Relaxed point defects in Ti13LiAl26 (Pmmm)

Each is one defect in a periodic cell, named by the atoms that it adds and removes. Nearby atoms may have rearranged, and its site needn't be the most stable one. Unless it was free, the lattice is the bulk crystal's, which may come from another functional.

One interstitial H atom (Al104HLi4Ti52, net moment 4.1 μB), relaxed in r2SCAN with the lattice free:
161
Lattice="-3.9493 -3.9518 0 -7.8986 0 0 19.7464 0 -80.6719" pbc="T T T"
Al 9.874 -1.975 -78.62
Al 13.824 -1.975 -78.62
Li 7.9 -3.951 -78.489
Li 11.849 -3.951 -78.477
Al 9.871 -3.951 -76.617
Al 13.827 -3.951 -76.617
Al 11.849 -1.973 -76.618
Al 15.798 -1.978 -76.618
Ti 7.9 -3.951 -74.696
Ti 11.849 -3.951 -74.703
Al 9.874 -1.975 -74.504
Al 13.824 -1.975 -74.504
Al 11.849 -1.976 -72.636
Al 15.798 -1.974 -72.636
Ti 5.926 -3.951 -72.424
Ti 9.874 -3.951 -72.424
Al 7.9 -3.951 -70.545
Al 11.849 -3.951 -70.545
Al 9.874 -1.975 -70.545
Al 13.824 -1.975 -70.545
Ti 5.925 -3.951 -68.658
Ti 9.874 -3.951 -68.658
Al 7.9 -1.975 -68.458
Al 11.849 -1.975 -68.458
Al 7.9 -3.951 -66.588
Al 11.849 -3.951 -66.588
Ti 9.874 -1.975 -66.389
Ti 13.824 -1.975 -66.389
Al 5.925 -3.951 -64.502
Al 9.874 -3.951 -64.502
Al 7.9 -1.975 -64.504
Al 11.849 -1.975 -64.504
Ti 5.925 -1.975 -62.618
Ti 9.874 -1.975 -62.618
Al 3.95 -3.951 -62.418
Al 7.9 -3.951 -62.418
Al 5.925 -3.951 -60.548
Al 9.874 -3.951 -60.548
Ti 7.9 -1.975 -60.347
Ti 11.849 -1.975 -60.347
Al 3.95 -3.951 -58.464
Al 7.9 -3.951 -58.464
Al 5.925 -1.975 -58.462
Al 9.874 -1.975 -58.462
Ti 7.9 -1.975 -56.578
Ti 11.849 -1.975 -56.578
Al 1.976 -3.951 -56.378
Al 5.925 -3.951 -56.378
Al 5.925 -1.975 -54.507
Al 9.874 -1.975 -54.507
Ti 3.95 -3.951 -54.307
Ti 7.9 -3.951 -54.307
Al 1.976 -3.951 -52.423
Al 5.925 -3.951 -52.423
Al 3.95 -1.975 -52.422
Al 7.9 -1.975 -52.422
Ti 3.95 -3.951 -50.537
Ti 7.9 -3.951 -50.537
Al 5.925 -1.975 -50.337
Al 9.874 -1.975 -50.337
Al 3.95 -1.975 -48.466
Al 7.9 -1.975 -48.466
Ti 1.976 -3.951 -48.265
Ti 5.925 -3.951 -48.265
Al 0.001 -3.951 -46.38
Al 3.95 -3.951 -46.38
Al 1.976 -1.975 -46.381
Al 5.925 -1.975 -46.381
Ti 1.976 -3.951 -44.497
Ti 5.925 -3.951 -44.497
Al 3.95 -1.975 -44.296
Al 7.9 -1.975 -44.296
Al 0.001 -3.951 -42.426
Al 3.95 -3.951 -42.426
Ti 1.976 -1.975 -42.23
Ti 5.925 -1.975 -42.23
Al 1.976 -3.951 -40.34
Al 5.925 -3.951 -40.34
Al 3.95 -1.975 -40.34
Al 7.9 -1.975 -40.34
Ti 1.976 -1.975 -38.45
Ti 5.925 -1.975 -38.45
Al 0.001 -3.951 -38.254
Al 3.95 -3.951 -38.254
Al 0.001 -1.975 -36.384
Al 3.95 -1.975 -36.384
Ti -1.974 -3.951 -36.183
Ti 1.976 -3.951 -36.183
Al 0.001 -3.951 -34.3
Al 3.95 -3.951 -34.3
Al 1.976 -1.975 -34.299
Al 5.925 -1.975 -34.299
Ti -1.974 -3.951 -32.415
Ti 1.976 -3.951 -32.415
Al 0.001 -1.975 -32.214
Al 3.95 -1.975 -32.214
Al -1.974 -1.975 -30.342
Al 1.976 -1.975 -30.342
Ti -3.948 -3.951 -30.143
Ti 0.001 -3.951 -30.143
Al -1.974 -3.951 -28.257
Al 1.976 -3.951 -28.257
Al 0.001 -1.975 -28.258
Al 3.95 -1.975 -28.258
Ti -3.948 -3.951 -26.373
Ti 0.001 -3.951 -26.373
Al -1.974 -1.975 -26.172
Al 1.976 -1.975 -26.172
Al -1.974 -3.951 -24.301
Al 1.976 -3.951 -24.301
Ti -3.948 -1.975 -24.101
Ti 0.001 -1.975 -24.101
Al -3.948 -3.951 -22.216
Al 0.001 -3.951 -22.216
Al -1.974 -1.975 -22.218
Al 1.976 -1.975 -22.218
Ti -3.948 -1.975 -20.332
Ti 0.001 -1.975 -20.332
Al -5.923 -3.951 -20.132
Al -1.974 -3.951 -20.132
Al -3.948 -3.951 -18.261
Al 0.001 -3.951 -18.261
Ti -1.974 -1.975 -18.061
Ti 1.976 -1.975 -18.061
Al -5.923 -3.951 -16.177
Al -1.974 -3.951 -16.177
Al -3.948 -1.975 -16.175
Al 0.001 -1.975 -16.175
Ti -5.923 -1.975 -14.291
Ti -1.974 -1.975 -14.291
Al -7.898 -3.951 -14.091
Al -3.948 -3.951 -14.091
Al -3.948 -1.975 -12.221
Al 0.001 -1.975 -12.221
Ti -5.923 -3.951 -12.022
Ti -1.974 -3.951 -12.022
Al -7.898 -3.951 -10.134
Al -3.948 -3.951 -10.134
Al -5.923 -1.975 -10.134
Al -1.974 -1.975 -10.134
Ti -5.922 -3.951 -8.255
Ti -1.974 -3.951 -8.255
Al -7.898 -1.976 -8.043
Al -3.948 -1.974 -8.043
Al -5.923 -1.975 -6.175
Al -1.974 -1.975 -6.175
Ti -7.898 -3.951 -5.976
Ti -3.948 -3.951 -5.983
Al -9.876 -3.951 -4.063
Al -5.919 -3.951 -4.063
Al -7.898 -1.972 -4.062
Al -3.948 -1.978 -4.062
Li -7.898 -3.951 -2.202
Li -3.948 -3.951 -2.19
Al -5.923 -1.975 -2.059
Al -1.974 -1.975 -2.059
Ti -9.897 -3.951 -0.004
H -7.898 -3.951 -0.016
Ti -5.898 -3.951 -0.004
Ti -7.898 -1.954 -0.004
Ti -3.948 -1.996 -0.004
